Relaxed crystal structures

BaB2Se4 (Cccm), relaxed in r2SCAN+rVV10:
{"group": "Cccm", "cell": {"a": 5.542, "b": 11.08, "c": 11.09}, "sites": [["Ba", "4a", 0, 0, 0.25], ["B", "8l", 0.0002, 0.2516, 0], ["Se", "8k", 0.25, 0.25, 0.1393], ["Se", "8l", 0.2495, 0.8894, 0]]}

Be2(BO3)F (R32), relaxed in r2SCAN+rVV10:
{"group": "R32", "cell": {"a": 4.435, "c": 12.417}, "sites": [["B", "3a", 0, 0, 0], ["O", "9d", 0.3089, 0, 0], ["Be", "6c", 0, 0, 0.3739], ["F", "3b", 0, 0, 0.5]]}

BaB2S4 (I422), relaxed in r2SCAN+rVV10:
{"group": "I422", "cell": {"a": 7.545, "c": 5.203}, "sites": [["Ba", "2a", 0, 0, 0], ["B", "4c", 0, 0.5, 0], ["S", "8j", 0.1344, 0.6344, 0.25]]}

BaB2S4 (P4/nbm), relaxed in r2SCAN+rVV10:
{"group": "P4/nbm", "origin": 1, "cell": {"a": 7.536, "c": 5.203}, "sites": [["Ba", "2a", 0, 0, 0], ["B", "2c", 0, 0.5, 0], ["B", "2d", 0, 0.5, 0.5], ["S", "8m", 0.1346, 0.6346, 0.2518]]}

SrB2S4 (I422), relaxed in r2SCAN+rVV10:
{"group": "I422", "cell": {"a": 7.205, "c": 5.185}, "sites": [["Sr", "2a", 0, 0, 0], ["B", "4c", 0, 0.5, 0], ["S", "8j", 0.1409, 0.6409, 0.25]]}

YbB2S4 (I422), relaxed in r2SCAN+rVV10:
{"group": "I422", "cell": {"a": 6.828, "c": 5.161}, "sites": [["Yb", "2a", 0, 0, 0], ["B", "4c", 0, 0.5, 0], ["S", "8j", 0.149, 0.649, 0.25]]}

RaB2S4 (I422), relaxed in r2SCAN+rVV10:
{"group": "I422", "cell": {"a": 7.737, "c": 5.214}, "sites": [["Ra", "2a", 0, 0, 0], ["B", "4c", 0, 0.5, 0], ["S", "8j", 0.1309, 0.6309, 0.25]]}

RaB2S4 (I4), relaxed in r2SCAN+rVV10:
{"group": "I4", "cell": {"a": 7.63, "c": 5.131}, "sites": [["Ra", "2a", 0, 0, 0.04], ["B", "4b", 0, 0.5, -0.0995], ["S", "8c", 0.1572, 0.6064, 0.1514]]}

RaB2S4 (P4/n), relaxed in r2SCAN+rVV10:
{"group": "P4/n", "origin": 1, "cell": {"a": 7.631, "c": 5.137}, "sites": [["Ra", "2c", 0, 0.5, 0.1316], ["B", "2a", 0, 0, 0], ["B", "2b", 0, 0, 0.5], ["S", "8g", 0.1564, 0.1073, 0.2514]]}

RaB2S4 (C2/c), relaxed in r2SCAN+rVV10:
{"group": "C2/c", "cell": {"a": 10.786, "b": 5.136, "c": 10.807, "beta": 89.91}, "sites": [["Ra", "4e", 0, 0.367, 0.25], ["B", "8f", 0.249, 0, -0.0007], ["S", "8f", 0.3818, 0.2496, 0.0246], ["S", "8f", 0.2748, 0.7491, 0.8683]]}
